Relaxed structures: PtTeSe on WSeS

In the stack, the two sheets are strained by up to about 3% to share a cell.

The stack (Pt3S4Se7Te3W4), relaxed in r2SCAN+rVV10:
21
Lattice="6.5574 0 0 -3.2787 5.6789 0 0 0 23.2755" pbc="T T F"
Se -0.001 1.893 7.014
Se 3.279 1.893 7.014
Se -1.639 4.733 7.012
Se 1.64 4.731 7.013
W 3.281 0.002 8.698
W 6.556 0.001 8.699
W -1.64 2.841 8.7
W 1.639 2.836 8.7
S -0.006 1.893 10.219
S 3.281 1.894 10.223
S -1.636 4.74 10.206
S 1.641 4.724 10.212
Se 4.678 0.18 13.526
Se 1.411 2.064 13.523
Se -1.879 3.944 13.532
Pt 0.31 0.171 14.851
Pt 3.588 2.063 14.863
Pt 0.31 3.955 14.853
Te 2.493 0.166 16.304
Te -0.78 2.063 16.302
Te 2.494 3.959 16.303
